Relaxed structures from a DFT study of these cases:
- tetrakis(tert-butoxo)hafnium adsorbed on a full inhibitor layer of 3-hexyne (bound by hexyne → C6H9* + ½ H2; 2.7 per nm²) on bare Cu(111)
- the reaction Hf(OtBu)4 → C16H35HfO4* + H* (by C-H scission; Hf(OtBu)4 = tetrakis(tert-butoxo)hafnium) at a full inhibitor layer of 3-hexyne (bound by hexyne → C6H9* + ½ H2; 2.7 per nm²) on bare Cu(111)
- the reaction Hf(OtBu)4 → Hf(OtBu)3* + OtBu* (Hf(OtBu)4 = tetrakis(tert-butoxo)hafnium) at a full inhibitor layer of 3-hexyne (bound by hexyne → C6H9* + ½ H2; 2.7 per nm²) on bare Cu(111)
- tetrakis(tert-butoxo)hafnium adsorbed on a full inhibitor layer of 3-hexyne (bound by hexyne → C6H9* + ½ H2; 2.7 per nm²), less one molecule per cell, on bare Cu(111)
- the reaction Hf(OtBu)4 → C16H35HfO4* + H* (by C-H scission; Hf(OtBu)4 = tetrakis(tert-butoxo)hafnium) at a full inhibitor layer of 3-hexyne (bound by hexyne → C6H9* + ½ H2; 2.7 per nm²), less one molecule per cell, on bare Cu(111)
- the reaction Hf(OtBu)4 → Hf(OtBu)3* + OtBu* (Hf(OtBu)4 = tetrakis(tert-butoxo)hafnium) at a full inhibitor layer of 3-hexyne (bound by hexyne → C6H9* + ½ H2; 2.7 per nm²), less one molecule per cell, on bare Cu(111)

They can include metastable forms and reference structures, such as a clean host or a free molecule. Learned potentials proposed many of the starting structures, and made any amorphous part.

A slab (C18Cu108H27), relaxed in r2SCAN+rVV10 with the first 54 atoms held:
153
Lattice="13.0813 0 0 -6.5407 11.3288 0 0 0 25" pbc="T T F"
Cu 2.907 0 6
Cu 7.267 0 6
Cu 11.628 0 6
Cu 0.727 1.259 6
Cu 5.087 1.259 6
Cu 9.448 1.259 6
Cu -1.454 2.518 6
Cu 2.907 2.518 6
Cu 7.267 2.518 6
Cu 0.727 3.776 6
Cu 5.087 3.776 6
Cu 9.448 3.776 6
Cu -1.454 5.035 6
Cu 2.907 5.035 6
Cu 7.267 5.035 6
Cu -3.634 6.294 6
Cu 0.727 6.294 6
Cu 5.087 6.294 6
Cu -1.454 7.553 6
Cu 2.907 7.553 6
Cu 7.267 7.553 6
Cu -3.634 8.811 6
Cu 0.727 8.811 6
Cu 5.087 8.811 6
Cu -5.814 10.07 6
Cu -1.453 10.07 6
Cu 2.907 10.07 6
Cu 1.454 0 8.056
Cu 5.814 0 8.056
Cu 10.174 0 8.056
Cu -0.727 1.259 8.056
Cu 3.634 1.259 8.056
Cu 7.994 1.259 8.056
Cu 1.454 2.518 8.056
Cu 5.814 2.518 8.056
Cu 10.174 2.518 8.056
Cu -0.727 3.776 8.056
Cu 3.634 3.776 8.056
Cu 7.994 3.776 8.056
Cu -2.907 5.035 8.056
Cu 1.454 5.035 8.056
Cu 5.814 5.035 8.056
Cu -0.727 6.294 8.056
Cu 3.634 6.294 8.056
Cu 7.994 6.294 8.056
Cu -2.907 7.553 8.056
Cu 1.454 7.553 8.056
Cu 5.814 7.553 8.056
Cu -5.087 8.811 8.056
Cu -0.727 8.811 8.056
Cu 3.634 8.811 8.056
Cu -2.907 10.07 8.056
Cu 1.454 10.07 8.056
Cu 5.814 10.07 8.056
Cu 2.164 1.239 10.085
Cu 10.886 1.242 10.078
Cu 6.522 1.265 10.116
Cu 0 2.516 10.111
Cu 4.361 2.496 10.091
Cu 8.729 2.51 10.081
Cu 2.173 3.727 10.13
Cu -2.172 3.782 10.107
Cu 6.538 3.787 10.109
Cu -0.002 5.022 10.141
Cu 4.317 5.033 10.138
Cu 8.699 5.025 10.111
Cu -2.167 6.269 10.108
Cu 2.166 6.28 10.074
Cu 6.513 6.285 10.104
Cu 0.005 7.54 10.105
Cu 4.359 7.531 10.131
Cu 8.712 7.534 10.077
Cu -2.174 8.827 10.089
Cu 2.17 8.816 10.077
Cu 6.525 8.767 10.112
Cu 4.365 10.028 10.123
Cu -4.362 10.071 10.099
Cu -0.032 10.085 10.109
Cu -2.192 11.325 10.142
Cu 2.177 11.324 10.079
Cu 6.515 11.301 10.071
Cu 7.312 0.029 12.109
Cu 0.657 1.184 12.105
Cu 9.443 1.265 12.14
Cu 11.593 2.454 12.098
Cu 7.31 2.567 12.118
Cu 5.068 3.769 12.095
Cu 9.432 3.778 12.114
Cu -3.588 6.279 12.11
Cu -1.458 7.585 12.087
Cu 2.865 7.577 12.079
Cu -3.633 8.792 12.076
Cu 0.727 8.855 12.109
Cu 7.24 10.048 12.08
Cu 2.883 10.082 12.125
Cu 5.052 11.305 12.132
Cu 5.21 1.316 12.246
Cu 2.941 2.414 12.168
Cu 0.726 3.612 12.231
Cu -1.465 5.008 12.246
Cu 2.786 5.003 12.185
Cu 7.228 5.082 12.202
Cu 4.958 6.216 12.239
Cu 0.729 6.4 12.169
Cu 7.378 7.543 12.169
Cu 5.071 8.807 12.244
Cu -1.463 10.067 12.249
Cu -3.757 11.285 12.183
C 4.517 0.121 13.729
C 3.62 1.146 13.663
C 0.003 4.76 13.732
C 1.311 5.133 13.671
C 6.564 6.383 13.67
C 5.674 7.415 13.716
C -1.21 4.807 14.39
C 5.252 8.557 14.375
C -1.634 10.324 14.424
H -1.75 3.874 14.529
H 4.192 8.667 14.584
H -0.575 10.146 14.591
H 2.923 2.887 14.704
H 2.355 7.44 14.674
H 7.795 4.991 14.768
H 3.156 5.053 14.791
H 7.207 9.355 14.771
C 3.155 1.845 14.933
H -1.168 6.892 14.898
H -2.696 8.503 14.936
C 2.106 5.308 14.959
C 7.017 5.733 14.972
H 5.396 4.32 15.086
H 2.194 1.388 15.203
C -1.627 5.966 15.25
H -2.711 6.093 15.235
C 6.193 9.415 15.174
H -3.614 9.988 15.176
H 5.882 10.461 15.164
C -2.619 9.546 15.252
C 2.028 6.749 15.458
H 7.475 6.518 15.588
H 1.718 4.625 15.723
C 5.865 5.078 15.721
H 1.008 7.023 15.728
H 5.121 2.124 15.793
H 5.105 5.815 15.987
C 4.134 1.773 16.098
H 6.22 9.082 16.22
H -1.32 5.805 16.291
H 2.669 6.886 16.333
H -2.314 9.549 16.305
H 4.244 0.754 16.468
H 6.214 4.591 16.634
H 3.788 2.399 16.924
